Relaxed structures: LuCu2O4

One point defect at a time was put into LuCu2O4: Cu-on-Lu antisite; F interstitial. The perfect cell has 28 atoms. Its lattice was held, and the atoms relaxed.

A neutral Cu-on-Lu antisite in LuCu2O4 (I41/a), 28-atom cell, spin-polarized, relaxed in r2SCAN:
{"group": "C2", "cell": {"a": 7.869, "b": 9.488, "c": 7.869, "beta": 90.0}, "sites": [["Cu", "2a", 0, 0.2193, 0], ["Cu", "4c", 0.1196, 0.127, 0.629], ["Cu", "4c", 0.1261, 0.3781, 0.3703], ["Cu", "4c", 0.1277, 0.8714, 0.8763], ["Cu", "4c", 0.1286, 0.6261, 0.1271], ["Lu", "2b", 0, 0.751, 0.5], ["Lu", "4c", 0.248, 0.4979, 0.7524], ["O", "4c", 0.0235, 0.9452, 0.6819], ["O", "4c", 0.033, 0.4544, 0.1794], ["O", "4c", 0.0695, 0.6966, 0.7814], ["O", "4c", 0.0754, 0.2044, 0.2613], ["O", "4c", 0.1765, 0.0495, 0.9664], ["O", "4c", 0.1778, 0.552, 0.4715], ["O", "4c", 0.2194, 0.3038, 0.5662], ["O", "4c", 0.2272, 0.7991, 0.0712]]}

A neutral Cu-on-Lu antisite in LuCu2O4 (I41/a), 28-atom cell, spin-polarized, relaxed in PBEsol (doubtful):
{"group": "C2", "cell": {"a": 7.846, "b": 9.461, "c": 7.846, "beta": 90.0}, "sites": [["Cu", "2a", 0, 0.2157, 0], ["Cu", "4c", 0.1222, 0.1254, 0.6276], ["Cu", "4c", 0.1246, 0.3758, 0.3722], ["Cu", "4c", 0.126, 0.6275, 0.1267], ["Cu", "4c", 0.1288, 0.8734, 0.8755], ["Lu", "2b", 0, 0.7498, 0.5], ["Lu", "4c", 0.2475, 0.4979, 0.756], ["O", "4c", 0.025, 0.9477, 0.6791], ["O", "4c", 0.0327, 0.4533, 0.1787], ["O", "4c", 0.0678, 0.2022, 0.2634], ["O", "4c", 0.0728, 0.6973, 0.7776], ["O", "4c", 0.1754, 0.053, 0.9662], ["O", "4c", 0.1802, 0.5518, 0.4743], ["O", "4c", 0.2198, 0.3009, 0.57], ["O", "4c", 0.226, 0.8016, 0.0713]]}

A neutral F interstitial in LuCu2O4 (I41/a), 28-atom cell, spin-polarized, relaxed in r2SCAN:
{"group": "C2", "cell": {"a": 7.869, "b": 9.488, "c": 7.869, "beta": 90.0}, "sites": [["Cu", "4c", 0.0954, 0.8831, 0.1417], ["Cu", "4c", 0.1257, 0.111, 0.3935], ["Cu", "4c", 0.1323, 0.3579, 0.631], ["Cu", "4c", 0.1407, 0.632, 0.876], ["F", "2a", 0, 0.4119, 0], ["Lu", "2a", 0, 0.1913, 0], ["Lu", "2b", 0, 0.7361, 0.5], ["Lu", "4c", 0.2214, 0.4824, 0.251], ["O", "4c", 0.0055, 0.0414, 0.775], ["O", "4c", 0.0479, 0.5388, 0.6827], ["O", "4c", 0.0732, 0.2824, 0.2905], ["O", "4c", 0.0803, 0.7926, 0.7611], ["O", "4c", 0.1782, 0.9336, 0.4762], ["O", "4c", 0.2115, 0.7254, 0.0763], ["O", "4c", 0.2142, 0.0038, 0.0185], ["O", "4c", 0.2359, 0.1816, 0.5796]]}

A neutral F interstitial in LuCu2O4 (I41/a), 28-atom cell, spin-polarized, relaxed in PBEsol (doubtful):
{"group": "C2", "cell": {"a": 7.846, "b": 9.461, "c": 7.846, "beta": 90.0}, "sites": [["Cu", "4c", 0.0938, 0.8812, 0.1421], ["Cu", "4c", 0.1248, 0.1121, 0.3946], ["Cu", "4c", 0.1333, 0.3586, 0.6307], ["Cu", "4c", 0.1434, 0.6318, 0.8751], ["F", "2a", 0, 0.4116, 0], ["Lu", "2a", 0, 0.1901, 0], ["Lu", "2b", 0, 0.7376, 0.5], ["Lu", "4c", 0.2192, 0.4836, 0.2492], ["O", "4c", 0.0073, 0.0412, 0.7742], ["O", "4c", 0.05, 0.54, 0.6821], ["O", "4c", 0.0708, 0.2835, 0.2884], ["O", "4c", 0.0849, 0.7924, 0.7606], ["O", "4c", 0.1789, 0.9336, 0.4791], ["O", "4c", 0.2113, 0.722, 0.0774], ["O", "4c", 0.2138, 0.0034, 0.0192], ["O", "4c", 0.2371, 0.1825, 0.582]]}
